Relaxed structures from a DFT study of an adlayer of atomic C on Si-terminated CoSi2(111)

They can include metastable forms and reference structures, such as a clean host or a free molecule. Learned potentials proposed many of the starting structures, and made any amorphous part.

A slab (11 C, 36 Co and 72 Si atoms), relaxed in rev-vdW-DF2 with the first 54 atoms held:
119
Lattice="11.3475 0 0 -5.6737 9.8272 0 0 0 25" pbc="T T F"
Si 0 2.184 6
Si 3.783 2.184 6
Si 7.565 2.184 6
Si -1.891 5.46 6
Si 1.891 5.46 6
Si 5.674 5.46 6
Si -3.782 8.735 6
Si 0 8.735 6
Si 3.783 8.735 6
Co 1.891 1.092 6.772
Co 5.674 1.092 6.772
Co 9.456 1.092 6.772
Co 0 4.368 6.772
Co 3.783 4.368 6.772
Co 7.565 4.368 6.772
Co -1.891 7.643 6.772
Co 1.891 7.643 6.772
Co 5.674 7.643 6.772
Si 0 0 7.544
Si 3.783 0 7.544
Si 7.565 0 7.544
Si -1.891 3.276 7.544
Si 1.891 3.276 7.544
Si 5.674 3.276 7.544
Si -3.783 6.552 7.544
Si 0 6.552 7.544
Si 3.783 6.552 7.544
Si 1.891 1.092 9.088
Si 5.674 1.092 9.088
Si 9.456 1.092 9.088
Si 0 4.368 9.088
Si 3.783 4.368 9.088
Si 7.565 4.368 9.088
Si -1.891 7.643 9.088
Si 1.891 7.643 9.088
Si 5.674 7.643 9.088
Co 0 0 9.861
Co 3.783 0 9.861
Co 7.565 0 9.861
Co -1.891 3.276 9.861
Co 1.891 3.276 9.861
Co 5.674 3.276 9.861
Co -3.783 6.552 9.861
Co 0 6.552 9.861
Co 3.783 6.552 9.861
Si 0 2.184 10.633
Si 3.783 2.184 10.633
Si 7.565 2.184 10.633
Si -1.891 5.46 10.633
Si 1.891 5.46 10.633
Si 5.674 5.46 10.633
Si -3.782 8.735 10.633
Si 0 8.735 10.633
Si 3.783 8.735 10.633
Si -1.855 3.261 12.143
Si -3.768 6.557 12.149
Si 0.035 6.581 12.147
Si 3.768 0.075 12.162
Si 1.866 3.221 12.17
Si 5.634 3.205 12.162
Si 3.831 6.54 12.157
Si 1.926 9.773 12.169
Si 5.671 9.778 12.181
Co 7.569 2.121 12.927
Co 5.71 5.392 12.937
Co 1.918 5.453 12.886
Co -0.043 2.109 12.998
Co -3.786 8.747 12.977
Co -0.013 8.806 12.998
Co 3.706 2.196 13.131
Co -1.834 5.501 13.068
Co 3.804 8.67 13.062
Si 7.637 4.318 13.481
Si 0.05 4.31 13.598
Si 3.782 4.407 13.635
Si -1.91 7.753 13.555
Si 5.645 1.175 13.748
Si 1.855 7.625 13.695
Si 5.698 7.563 13.717
Si 9.442 0.999 13.772
Si 1.845 1.06 13.844
Si 7.719 2.304 15.127
Si 1.852 5.399 15.118
Si 6.258 5.303 15.173
Si -1.404 6.025 15.232
Si -0.118 2.053 15.312
Si -3.832 8.632 15.275
Si -0.068 8.987 15.268
Si 3.77 2.551 15.431
Si 3.637 8.656 15.392
Co 8.439 4.407 15.683
Co -0.09 4.273 15.841
Co 4.243 4.756 15.87
Co 5.844 7.294 16.01
Co 1.693 7.485 16.015
Co 5.624 1.386 16.104
C -0.27 7.275 16.095
Co 1.622 0.861 16.243
Co 9.266 1.007 16.187
C -1.478 2.936 16.378
C 5.398 3.43 16.368
Co -1.998 7.93 16.558
C 2.457 2.49 16.935
C 2.843 5.62 16.852
Si -3.602 6.404 16.892
C -2.873 9.437 16.892
C 7.487 1.628 16.962
Si 1.67 9.631 16.975
Si 5.43 9.742 16.958
Si 7.008 3.394 17.276
Si 1.681 4.173 17.266
C 4.77 8.064 17.288
Si 3.726 1.162 17.482
Si 3.238 7.202 17.726
Si -1.5 4.124 17.787
C 8.116 4.788 17.77
Si 0.184 6.871 17.84
C 0.119 4.969 17.952
C 1.625 8.079 18.036

A slab (13 C, 36 Co and 72 Si atoms), relaxed in rev-vdW-DF2 with the first 54 atoms held:
121
Lattice="11.3475 0 0 -5.6737 9.8272 0 0 0 25" pbc="T T F"
Si 0 2.184 6
Si 3.783 2.184 6
Si 7.565 2.184 6
Si -1.891 5.46 6
Si 1.891 5.46 6
Si 5.674 5.46 6
Si -3.782 8.735 6
Si 0 8.735 6
Si 3.783 8.735 6
Co 1.891 1.092 6.772
Co 5.674 1.092 6.772
Co 9.456 1.092 6.772
Co 0 4.368 6.772
Co 3.783 4.368 6.772
Co 7.565 4.368 6.772
Co -1.891 7.643 6.772
Co 1.891 7.643 6.772
Co 5.674 7.643 6.772
Si 0 0 7.544
Si 3.783 0 7.544
Si 7.565 0 7.544
Si -1.891 3.276 7.544
Si 1.891 3.276 7.544
Si 5.674 3.276 7.544
Si -3.783 6.552 7.544
Si 0 6.552 7.544
Si 3.783 6.552 7.544
Si 1.891 1.092 9.088
Si 5.674 1.092 9.088
Si 9.456 1.092 9.088
Si 0 4.368 9.088
Si 3.783 4.368 9.088
Si 7.565 4.368 9.088
Si -1.891 7.643 9.088
Si 1.891 7.643 9.088
Si 5.674 7.643 9.088
Co 0 0 9.861
Co 3.783 0 9.861
Co 7.565 0 9.861
Co -1.891 3.276 9.861
Co 1.891 3.276 9.861
Co 5.674 3.276 9.861
Co -3.783 6.552 9.861
Co 0 6.552 9.861
Co 3.783 6.552 9.861
Si 0 2.184 10.633
Si 3.783 2.184 10.633
Si 7.565 2.184 10.633
Si -1.891 5.46 10.633
Si 1.891 5.46 10.633
Si 5.674 5.46 10.633
Si -3.782 8.735 10.633
Si 0 8.735 10.633
Si 3.783 8.735 10.633
Si 3.738 0.019 12.176
Si 11.318 0 12.178
Si 5.703 3.225 12.173
Si -1.867 3.316 12.154
Si 1.897 3.259 12.163
Si 3.847 6.522 12.174
Si -3.8 6.601 12.175
Si 0.063 6.563 12.155
Si 1.888 9.763 12.174
Co 7.62 2.115 12.92
Co 1.974 5.433 12.938
Co -1.869 5.58 12.928
Co -0.013 2.206 12.977
Co 3.773 2.193 13.003
Co 5.733 5.412 12.965
Co -0.053 8.736 12.97
Co 3.776 8.673 12.998
Co -3.868 8.774 13.035
Si 7.656 4.341 13.582
Si 0.002 4.427 13.621
Si 9.495 1.018 13.688
Si 1.87 1.125 13.731
Si 5.7 1.079 13.705
Si 1.828 7.613 13.709
Si -1.985 7.765 13.73
Si 3.857 4.373 13.75
Si 5.635 7.558 13.849
Si 7.675 2.089 15.154
Si -0.088 2.374 15.224
Si 1.983 5.352 15.174
Si -1.851 5.764 15.186
Si 3.876 2.221 15.252
Si 5.997 5.255 15.266
Si 3.605 8.547 15.289
Si -0.114 8.745 15.287
Si -3.996 8.738 15.364
Co 8.008 4.164 15.84
Co -0.078 4.546 15.932
Co 5.747 1.175 16.03
Co 1.616 7.417 16.001
Co 9.561 1.023 16.075
Co 1.822 1.123 16.064
Co 4.152 4.299 16.091
C -0.402 6.761 16.13
C -1.651 3.065 16.177
C 5.889 3.364 16.176
Co 5.728 7.318 16.225
Co -2.085 7.875 16.239
C 0.087 0.868 16.438
C -2.635 9.575 16.635
C 7.768 1.215 16.899
C 2.839 5.522 16.945
C 2.901 2.642 16.963
Si 7.605 6.119 17.072
Si 4.946 9.258 17.21
Si 1.726 4.066 17.326
Si 3.903 1.169 17.548
Si 6.798 2.755 17.692
Si 3.197 7.146 17.729
Si 1.095 9.691 17.693
Si -1.599 3.939 17.791
Si 0.205 6.554 17.845
C 7.95 4.407 17.903
C 4.89 7.684 18.026
C 0.103 4.675 18.064
C 1.494 7.902 18.057
C 5.591 1.222 18.218

A slab (13 C, 36 Co and 72 Si atoms), relaxed in rev-vdW-DF2 with the first 54 atoms held:
121
Lattice="11.3475 0 0 -5.6737 9.8272 0 0 0 25" pbc="T T F"
Si 0 2.184 6
Si 3.783 2.184 6
Si 7.565 2.184 6
Si -1.891 5.46 6
Si 1.891 5.46 6
Si 5.674 5.46 6
Si -3.782 8.735 6
Si 0 8.735 6
Si 3.783 8.735 6
Co 1.891 1.092 6.772
Co 5.674 1.092 6.772
Co 9.456 1.092 6.772
Co 0 4.368 6.772
Co 3.783 4.368 6.772
Co 7.565 4.368 6.772
Co -1.891 7.643 6.772
Co 1.891 7.643 6.772
Co 5.674 7.643 6.772
Si 0 0 7.544
Si 3.783 0 7.544
Si 7.565 0 7.544
Si -1.891 3.276 7.544
Si 1.891 3.276 7.544
Si 5.674 3.276 7.544
Si -3.783 6.552 7.544
Si 0 6.552 7.544
Si 3.783 6.552 7.544
Si 1.891 1.092 9.088
Si 5.674 1.092 9.088
Si 9.456 1.092 9.088
Si 0 4.368 9.088
Si 3.783 4.368 9.088
Si 7.565 4.368 9.088
Si -1.891 7.643 9.088
Si 1.891 7.643 9.088
Si 5.674 7.643 9.088
Co 0 0 9.861
Co 3.783 0 9.861
Co 7.565 0 9.861
Co -1.891 3.276 9.861
Co 1.891 3.276 9.861
Co 5.674 3.276 9.861
Co -3.783 6.552 9.861
Co 0 6.552 9.861
Co 3.783 6.552 9.861
Si 0 2.184 10.633
Si 3.783 2.184 10.633
Si 7.565 2.184 10.633
Si -1.891 5.46 10.633
Si 1.891 5.46 10.633
Si 5.674 5.46 10.633
Si -3.782 8.735 10.633
Si 0 8.735 10.633
Si 3.783 8.735 10.633
Si -1.872 3.264 12.134
Si 0.004 6.569 12.136
Si 3.825 6.59 12.115
Si 1.897 9.819 12.125
Si 0.043 0.008 12.177
Si 3.779 0.033 12.174
Si 5.674 3.194 12.172
Si 1.931 3.258 12.158
Si 7.551 6.544 12.173
Co 0.044 2.233 12.915
Co 7.591 2.118 12.992
Co 5.657 5.411 12.98
Co -1.885 5.453 13.002
Co 1.95 5.546 12.997
Co 0.01 8.745 13.027
Co 3.782 8.752 12.95
Co -3.779 8.744 13.063
Co 3.745 2.115 13.253
Si 3.759 4.322 13.416
Si 7.619 4.282 13.542
Si 0.038 4.424 13.53
Si -1.903 7.668 13.544
Si 9.52 1.062 13.593
Si 5.609 7.635 13.636
Si 1.93 7.729 13.61
Si 5.714 1.077 13.663
Si 1.813 1.054 13.82
Si 0.037 2.611 15.15
Si 6.126 5.161 15.191
Si 1.617 5.716 15.2
Si -0.111 8.465 15.242
Si 7.953 2.195 15.298
Si -3.785 8.345 15.348
Co 3.941 5.258 15.419
Si 3.622 8.675 15.357
Si 3.568 3.014 15.486
Si -1.951 6.546 15.621
Co 9.9 1.148 15.808
Co 5.233 1.59 15.776
Co 8.29 4.506 15.778
Co -0.388 4.705 15.845
C 7.379 6.409 15.944
C 0.142 6.712 15.924
Co 5.546 7.452 15.905
Co 1.073 0.893 16.018
C -1.696 3.069 16.13
C 5.17 3.789 16.21
C 5.208 9.447 16.21
Co 1.849 7.651 16.579
C 2.225 2.477 16.742
C -0.826 9.544 16.699
C 6.936 1.637 16.813
Si 3.259 0.843 16.931
C 2.592 5.6 16.898
C -3.604 9.264 17.143
Si 0.999 9.666 17.174
Si 6.613 3.385 17.25
Si 1.46 4.14 17.295
Si 3.893 6.828 17.343
Co -2.146 8.006 17.395
Si -1.759 3.922 17.785
Si 7.478 6.408 17.84
Si -0.358 6.666 17.779
Si 6.013 8.891 17.791
C 7.864 4.538 17.944
C -0.144 4.774 17.989
C 5.628 7.088 18.021

A slab (13 C, 36 Co and 72 Si atoms), relaxed in rev-vdW-DF2 with the first 54 atoms held:
121
Lattice="11.3475 0 0 -5.6737 9.8272 0 0 0 25" pbc="T T F"
Si 0 2.184 6
Si 3.783 2.184 6
Si 7.565 2.184 6
Si -1.891 5.46 6
Si 1.891 5.46 6
Si 5.674 5.46 6
Si -3.782 8.735 6
Si 0 8.735 6
Si 3.783 8.735 6
Co 1.891 1.092 6.772
Co 5.674 1.092 6.772
Co 9.456 1.092 6.772
Co 0 4.368 6.772
Co 3.783 4.368 6.772
Co 7.565 4.368 6.772
Co -1.891 7.643 6.772
Co 1.891 7.643 6.772
Co 5.674 7.643 6.772
Si 0 0 7.544
Si 3.783 0 7.544
Si 7.565 0 7.544
Si -1.891 3.276 7.544
Si 1.891 3.276 7.544
Si 5.674 3.276 7.544
Si -3.783 6.552 7.544
Si 0 6.552 7.544
Si 3.783 6.552 7.544
Si 1.891 1.092 9.088
Si 5.674 1.092 9.088
Si 9.456 1.092 9.088
Si 0 4.368 9.088
Si 3.783 4.368 9.088
Si 7.565 4.368 9.088
Si -1.891 7.643 9.088
Si 1.891 7.643 9.088
Si 5.674 7.643 9.088
Co 0 0 9.861
Co 3.783 0 9.861
Co 7.565 0 9.861
Co -1.891 3.276 9.861
Co 1.891 3.276 9.861
Co 5.674 3.276 9.861
Co -3.783 6.552 9.861
Co 0 6.552 9.861
Co 3.783 6.552 9.861
Si 0 2.184 10.633
Si 3.783 2.184 10.633
Si 7.565 2.184 10.633
Si -1.891 5.46 10.633
Si 1.891 5.46 10.633
Si 5.674 5.46 10.633
Si -3.782 8.735 10.633
Si 0 8.735 10.633
Si 3.783 8.735 10.633
Si 3.742 0.005 12.175
Si 11.323 0.012 12.171
Si -1.868 3.298 12.158
Si 1.881 3.27 12.169
Si 5.633 3.271 12.171
Si -3.766 6.546 12.153
Si 3.854 6.498 12.155
Si 0.082 6.561 12.16
Si 1.865 9.806 12.158
Co 7.553 2.185 12.88
Co -1.832 5.527 12.895
Co -0.039 8.742 12.941
Co -0.002 2.196 13.005
Co 2.011 5.454 12.999
Co 3.7 8.68 12.992
Co -3.824 8.754 12.99
Co 3.681 2.154 13.053
Co 5.786 5.41 13.136
Si 5.638 7.641 13.524
Si 5.66 1.105 13.643
Si 9.46 1.087 13.614
Si 7.704 4.323 13.711
Si 0.047 4.42 13.67
Si 3.875 4.357 13.725
Si -1.964 7.676 13.712
Si 1.825 1.034 13.904
Si 1.756 7.618 13.866
Si 7.56 2.079 15.081
Si -1.851 5.476 15.083
Si 1.995 5.434 15.223
Si 3.608 8.742 15.23
Si -0.241 8.892 15.177
Si 3.902 2.297 15.32
Si 0.017 2.371 15.276
Si -3.999 8.41 15.35
Co 5.597 6.875 15.582
Co 4.823 4.391 15.821
Co 9.436 1.08 15.885
Co 5.754 1.126 15.969
Co 0.066 4.537 16.007
Co -1.944 7.674 16.138
Co 8.584 3.758 16.151
Co 0.82 7.185 16.159
Co 1.57 0.684 16.295
C 6.491 3.271 16.39
Si 6.867 5.242 16.361
C -0.863 6.199 16.576
C -2.689 9.279 16.625
C 7.756 0.695 16.716
C 3.268 5.146 16.708
C 4.448 7.886 16.778
Si 5.39 9.447 16.803
C 2.778 2.195 16.864
C -0.286 1.467 16.997
Si 2.071 3.818 17.231
Si 3.031 6.869 17.308
Si 3.928 0.857 17.431
Si 1.042 9.185 17.497
Si 7.155 2.169 17.785
Si -0.841 3.07 17.779
C -1.551 6.402 17.86
C 5.648 0.814 18.075
C 0.543 4.274 18.139
C 1.494 7.455 18.149
C 8.722 3.34 18.185
Si -2.982 5.18 18.165
Si 0.225 6.109 18.31

A slab (13 C, 36 Co and 72 Si atoms), relaxed in rev-vdW-DF2 with the first 54 atoms held:
121
Lattice="11.3475 0 0 -5.6737 9.8272 0 0 0 25" pbc="T T F"
Si 0 2.184 6
Si 3.783 2.184 6
Si 7.565 2.184 6
Si -1.891 5.46 6
Si 1.891 5.46 6
Si 5.674 5.46 6
Si -3.782 8.735 6
Si 0 8.735 6
Si 3.783 8.735 6
Co 1.891 1.092 6.772
Co 5.674 1.092 6.772
Co 9.456 1.092 6.772
Co 0 4.368 6.772
Co 3.783 4.368 6.772
Co 7.565 4.368 6.772
Co -1.891 7.643 6.772
Co 1.891 7.643 6.772
Co 5.674 7.643 6.772
Si 0 0 7.544
Si 3.783 0 7.544
Si 7.565 0 7.544
Si -1.891 3.276 7.544
Si 1.891 3.276 7.544
Si 5.674 3.276 7.544
Si -3.783 6.552 7.544
Si 0 6.552 7.544
Si 3.783 6.552 7.544
Si 1.891 1.092 9.088
Si 5.674 1.092 9.088
Si 9.456 1.092 9.088
Si 0 4.368 9.088
Si 3.783 4.368 9.088
Si 7.565 4.368 9.088
Si -1.891 7.643 9.088
Si 1.891 7.643 9.088
Si 5.674 7.643 9.088
Co 0 0 9.861
Co 3.783 0 9.861
Co 7.565 0 9.861
Co -1.891 3.276 9.861
Co 1.891 3.276 9.861
Co 5.674 3.276 9.861
Co -3.783 6.552 9.861
Co 0 6.552 9.861
Co 3.783 6.552 9.861
Si 0 2.184 10.633
Si 3.783 2.184 10.633
Si 7.565 2.184 10.633
Si -1.891 5.46 10.633
Si 1.891 5.46 10.633
Si 5.674 5.46 10.633
Si -3.782 8.735 10.633
Si 0 8.735 10.633
Si 3.783 8.735 10.633
Si -1.833 3.289 12.138
Si 1.911 3.269 12.148
Si 3.735 0.037 12.168
Si 5.719 3.223 12.152
Si 3.853 6.507 12.163
Si -3.786 6.582 12.192
Si -0.001 6.563 12.167
Si 1.888 9.744 12.178
Si 5.636 9.773 12.151
Co 0.014 2.144 12.933
Co 7.646 2.107 12.905
Co 1.936 5.46 12.916
Co 3.805 2.231 12.98
Co 5.716 5.394 12.989
Co 3.775 8.633 13.02
Co -0.081 8.761 12.979
Co -1.862 5.504 13.115
Co -3.88 8.788 13.061
Si 7.62 4.305 13.534
Si 9.509 0.991 13.637
Si 0.047 4.343 13.607
Si 5.722 1.125 13.678
Si 1.94 1.156 13.69
Si 3.792 4.428 13.744
Si 1.784 7.627 13.713
Si -1.998 7.78 13.708
Si 5.638 7.517 13.874
Si 7.87 2.141 15.143
Si -0.01 2.143 15.177
Si 3.973 2.341 15.216
Si 1.816 5.413 15.162
Si 6.111 5.08 15.281
Si -1.485 5.995 15.323
Si 3.519 8.586 15.29
Si -0.165 8.932 15.308
Si -4.188 8.93 15.365
Co 8.525 4.258 15.677
Co -0.068 4.245 15.864
Co 9.631 0.905 16.049
Co 5.784 1.279 15.997
Co 1.591 7.534 16.016
Co 1.977 1.393 16.095
Co 3.983 4.389 16.139
C 0.316 0.478 16.181
C 5.616 3.404 16.165
C -1.469 2.866 16.252
Co 5.824 7.14 16.262
C -0.494 7.282 16.266
Co -2.307 8.075 16.319
C -2.679 9.763 16.703
C 7.822 1.288 16.85
C 2.672 5.653 16.906
Si 7.748 6.101 16.916
C 2.95 2.835 17.067
Si 1.655 4.157 17.34
Si 5.004 9.283 17.328
Si 3.96 1.331 17.564
Si 6.805 2.836 17.55
C 7.993 4.388 17.711
Si 3.169 7.218 17.683
Si 1.14 9.808 17.679
Si -1.573 3.898 17.784
Si 0.264 6.683 17.804
C 4.931 7.583 17.86
C 0.029 4.813 17.993
C 1.538 8.039 18.105
C 5.66 1.352 18.211

A slab (15 C, 36 Co and 72 Si atoms), relaxed in rev-vdW-DF2 with the first 54 atoms held:
123
Lattice="11.3475 0 0 -5.6737 9.8272 0 0 0 25" pbc="T T F"
Si 0 2.184 6
Si 3.783 2.184 6
Si 7.565 2.184 6
Si -1.891 5.46 6
Si 1.891 5.46 6
Si 5.674 5.46 6
Si -3.782 8.735 6
Si 0 8.735 6
Si 3.783 8.735 6
Co 1.891 1.092 6.772
Co 5.674 1.092 6.772
Co 9.456 1.092 6.772
Co 0 4.368 6.772
Co 3.783 4.368 6.772
Co 7.565 4.368 6.772
Co -1.891 7.643 6.772
Co 1.891 7.643 6.772
Co 5.674 7.643 6.772
Si 0 0 7.544
Si 3.783 0 7.544
Si 7.565 0 7.544
Si -1.891 3.276 7.544
Si 1.891 3.276 7.544
Si 5.674 3.276 7.544
Si -3.783 6.552 7.544
Si 0 6.552 7.544
Si 3.783 6.552 7.544
Si 1.891 1.092 9.088
Si 5.674 1.092 9.088
Si 9.456 1.092 9.088
Si 0 4.368 9.088
Si 3.783 4.368 9.088
Si 7.565 4.368 9.088
Si -1.891 7.643 9.088
Si 1.891 7.643 9.088
Si 5.674 7.643 9.088
Co 0 0 9.861
Co 3.783 0 9.861
Co 7.565 0 9.861
Co -1.891 3.276 9.861
Co 1.891 3.276 9.861
Co 5.674 3.276 9.861
Co -3.783 6.552 9.861
Co 0 6.552 9.861
Co 3.783 6.552 9.861
Si 0 2.184 10.633
Si 3.783 2.184 10.633
Si 7.565 2.184 10.633
Si -1.891 5.46 10.633
Si 1.891 5.46 10.633
Si 5.674 5.46 10.633
Si -3.782 8.735 10.633
Si 0 8.735 10.633
Si 3.783 8.735 10.633
Si 7.576 0.021 12.141
Si -1.825 3.308 12.135
Si 0.064 6.6 12.144
Si 3.7 0.006 12.174
Si 1.864 3.245 12.154
Si 5.701 3.297 12.174
Si 3.833 6.518 12.171
Si 7.553 6.532 12.195
Si 5.689 9.761 12.17
Co 7.636 2.202 12.946
Co -1.799 5.56 12.929
Co 3.746 8.725 12.942
Co -0.031 8.826 12.881
Co -0.021 2.117 12.964
Co 3.748 2.188 13.021
Co 1.918 5.44 12.958
Co -3.861 8.656 13.163
Co 5.724 5.408 13.253
Si 5.695 1.198 13.594
Si 0.039 4.308 13.629
Si 3.742 4.35 13.586
Si 7.776 4.353 13.644
Si 1.83 7.642 13.614
Si 9.481 1.008 13.691
Si 1.892 1.088 13.671
Si -1.847 7.766 13.727
Si 5.507 7.633 13.767
Si 0.088 9.125 15.097
Si -0.009 2.048 15.22
Si 7.88 2.16 15.194
Si -1.487 5.85 15.15
Si 3.506 8.599 15.243
Si 1.821 5.437 15.272
Si 3.866 2.548 15.435
Si -3.807 8.061 15.364
Si 6.47 5.075 15.471
Co 4.316 4.773 15.704
Co 5.787 1.505 15.844
Co 1.689 0.599 15.887
Co 1.539 7.673 15.889
Co -0.092 4.192 15.977
Co 8.577 4.199 15.984
C 0.151 6.243 16.012
Co 5.116 7.057 16.077
Co 9.501 0.925 16.224
C -1.454 2.822 16.346
C 5.53 3.415 16.311
Co -1.437 7.974 16.285
C -0.019 0.452 16.373
C 6.985 6.617 16.399
C -2.895 9.07 16.606
C 2.629 2.1 16.809
C 2.895 5.109 16.925
C -0.536 9.817 16.938
C 7.599 1.25 17.003
Si 1.767 3.706 17.31
Si 7.049 3.037 17.399
Si 4.744 9.103 17.412
Si 1.202 9.375 17.419
Si 3.493 0.599 17.611
Si -3.074 6.07 17.634
Si 3.119 6.776 17.666
Si 0.106 6.358 17.9
C 4.812 7.401 17.949
Si -1.369 3.621 18.025
C -1.6 7.008 17.979
C 1.541 7.635 18.032
C 8.234 4.284 18.093
C 0.265 4.433 18.153

A slab (15 C, 36 Co and 72 Si atoms), relaxed in rev-vdW-DF2 with the first 54 atoms held:
123
Lattice="11.3475 0 0 -5.6737 9.8272 0 0 0 25" pbc="T T F"
Si 0 2.184 6
Si 3.783 2.184 6
Si 7.565 2.184 6
Si -1.891 5.46 6
Si 1.891 5.46 6
Si 5.674 5.46 6
Si -3.782 8.735 6
Si 0 8.735 6
Si 3.783 8.735 6
Co 1.891 1.092 6.772
Co 5.674 1.092 6.772
Co 9.456 1.092 6.772
Co 0 4.368 6.772
Co 3.783 4.368 6.772
Co 7.565 4.368 6.772
Co -1.891 7.643 6.772
Co 1.891 7.643 6.772
Co 5.674 7.643 6.772
Si 0 0 7.544
Si 3.783 0 7.544
Si 7.565 0 7.544
Si -1.891 3.276 7.544
Si 1.891 3.276 7.544
Si 5.674 3.276 7.544
Si -3.783 6.552 7.544
Si 0 6.552 7.544
Si 3.783 6.552 7.544
Si 1.891 1.092 9.088
Si 5.674 1.092 9.088
Si 9.456 1.092 9.088
Si 0 4.368 9.088
Si 3.783 4.368 9.088
Si 7.565 4.368 9.088
Si -1.891 7.643 9.088
Si 1.891 7.643 9.088
Si 5.674 7.643 9.088
Co 0 0 9.861
Co 3.783 0 9.861
Co 7.565 0 9.861
Co -1.891 3.276 9.861
Co 1.891 3.276 9.861
Co 5.674 3.276 9.861
Co -3.783 6.552 9.861
Co 0 6.552 9.861
Co 3.783 6.552 9.861
Si 0 2.184 10.633
Si 3.783 2.184 10.633
Si 7.565 2.184 10.633
Si -1.891 5.46 10.633
Si 1.891 5.46 10.633
Si 5.674 5.46 10.633
Si -3.782 8.735 10.633
Si 0 8.735 10.633
Si 3.783 8.735 10.633
Si 7.577 0.018 12.144
Si -1.842 3.307 12.134
Si 1.864 3.251 12.143
Si 0.053 6.596 12.142
Si 3.716 0 12.172
Si 5.709 3.299 12.182
Si 3.829 6.5 12.172
Si 7.546 6.547 12.207
Si 5.697 9.761 12.174
Co -0.031 2.13 12.939
Co -1.818 5.565 12.927
Co 3.752 8.702 12.931
Co -0.024 8.811 12.888
Co 3.756 2.187 13.004
Co 7.638 2.191 12.971
Co 1.91 5.436 12.958
Co -3.833 8.672 13.212
Co 5.713 5.397 13.323
Si 1.881 1.105 13.623
Si 5.69 1.177 13.603
Si 0.025 4.315 13.617
Si 3.724 4.334 13.596
Si 1.831 7.632 13.619
Si 9.487 0.984 13.693
Si 7.777 4.343 13.654
Si 5.548 7.65 13.719
Si -1.843 7.775 13.766
Si -1.472 5.832 15.128
Si 0.1 9.086 15.105
Si -0.008 2.084 15.187
Si 7.927 2.183 15.229
Si 3.531 8.516 15.232
Si 1.814 5.411 15.269
Si 3.874 2.452 15.433
Si -3.871 7.917 15.434
Si 6.378 4.908 15.49
Co 4.243 4.674 15.732
Co 1.743 0.607 15.813
Co 5.816 1.452 15.85
Co 5.316 6.98 15.88
Co 1.553 7.634 15.906
Co -0.098 4.197 15.974
C 0.142 6.236 16.047
Co 8.5 4.289 16.058
Co 9.544 0.91 16.194
C 0.038 0.547 16.348
C -1.51 2.845 16.289
C 7.356 6.253 16.315
Co -1.405 7.942 16.338
C 5.532 3.347 16.357
C -2.947 8.983 16.612
C 2.645 2.044 16.831
C 7.639 1.222 17.012
C 2.895 5.096 16.953
C -0.518 9.764 16.961
Si 4.916 8.959 17.154
Si 1.774 3.67 17.301
Si 1.231 9.344 17.424
Si 7.046 2.982 17.484
Si 3.48 0.502 17.589
Si 3.19 6.778 17.658
C 4.912 7.327 17.848
Si -3.014 6.021 17.859
Si 0.147 6.33 17.943
Si -1.358 3.564 18.004
C 0.272 4.376 18.146
C -1.546 6.99 18.063
C 1.594 7.604 18.053
C 8.258 4.205 18.194

A slab (36 Co and 72 Si atoms), relaxed in rev-vdW-DF2 with the first 54 atoms held:
108
Lattice="11.3475 0 0 -5.6737 9.8272 0 0 0 25" pbc="T T F"
Si 0 2.184 6
Si 3.783 2.184 6
Si 7.565 2.184 6
Si -1.891 5.46 6
Si 1.891 5.46 6
Si 5.674 5.46 6
Si -3.782 8.735 6
Si 0 8.735 6
Si 3.783 8.735 6
Co 1.891 1.092 6.772
Co 5.674 1.092 6.772
Co 9.456 1.092 6.772
Co 0 4.368 6.772
Co 3.783 4.368 6.772
Co 7.565 4.368 6.772
Co -1.891 7.643 6.772
Co 1.891 7.643 6.772
Co 5.674 7.643 6.772
Si 0 0 7.544
Si 3.783 0 7.544
Si 7.565 0 7.544
Si -1.891 3.276 7.544
Si 1.891 3.276 7.544
Si 5.674 3.276 7.544
Si -3.783 6.552 7.544
Si 0 6.552 7.544
Si 3.783 6.552 7.544
Si 1.891 1.092 9.088
Si 5.674 1.092 9.088
Si 9.456 1.092 9.088
Si 0 4.368 9.088
Si 3.783 4.368 9.088
Si 7.565 4.368 9.088
Si -1.891 7.643 9.088
Si 1.891 7.643 9.088
Si 5.674 7.643 9.088
Co 0 0 9.861
Co 3.783 0 9.861
Co 7.565 0 9.861
Co -1.891 3.276 9.861
Co 1.891 3.276 9.861
Co 5.674 3.276 9.861
Co -3.783 6.552 9.861
Co 0 6.552 9.861
Co 3.783 6.552 9.861
Si 0 2.184 10.633
Si 3.783 2.184 10.633
Si 7.565 2.184 10.633
Si -1.891 5.46 10.633
Si 1.891 5.46 10.633
Si 5.674 5.46 10.633
Si -3.782 8.735 10.633
Si 0 8.735 10.633
Si 3.783 8.735 10.633
Si -1.852 3.258 12.193
Si 1.93 3.258 12.193
Si 5.713 3.258 12.193
Si -3.744 6.533 12.193
Si 0.039 6.534 12.193
Si 3.822 6.534 12.193
Si -5.635 9.809 12.193
Si -1.852 9.809 12.193
Si 1.93 9.809 12.193
Co 0.036 2.167 12.937
Co 3.819 2.168 12.938
Co 7.601 2.168 12.938
Co -1.855 5.444 12.937
Co 1.928 5.444 12.937
Co 5.71 5.443 12.938
Co -3.746 8.719 12.938
Co 0.036 8.719 12.938
Co 3.818 8.719 12.938
Si 1.922 1.079 13.712
Si 5.705 1.079 13.713
Si 9.487 1.079 13.713
Si 0.032 4.355 13.71
Si 3.813 4.354 13.712
Si 7.596 4.355 13.712
Si -1.86 7.63 13.712
Si 1.922 7.631 13.713
Si 5.705 7.63 13.713
Si 0.034 2.172 15.255
Si 3.816 2.172 15.256
Si 7.598 2.172 15.256
Si -1.857 5.448 15.255
Si 1.927 5.449 15.255
Si 5.707 5.447 15.256
Si -3.749 8.723 15.256
Si 0.034 8.724 15.256
Si 3.816 8.724 15.256
Co 1.923 1.081 16.015
Co 5.706 1.081 16.015
Co 9.489 1.083 16.016
Co 0.035 4.359 16.011
Co 3.815 4.357 16.015
Co 7.598 4.357 16.015
Co -1.859 7.633 16.015
Co 1.924 7.633 16.016
Co 5.706 7.633 16.015
Si -1.861 3.271 16.69
Si 1.918 3.268 16.694
Si 5.701 3.268 16.696
Si -3.755 6.544 16.695
Si 0.027 6.544 16.694
Si 3.809 6.544 16.696
Si -5.647 9.82 16.696
Si -1.865 9.819 16.695
Si 1.918 9.82 16.696
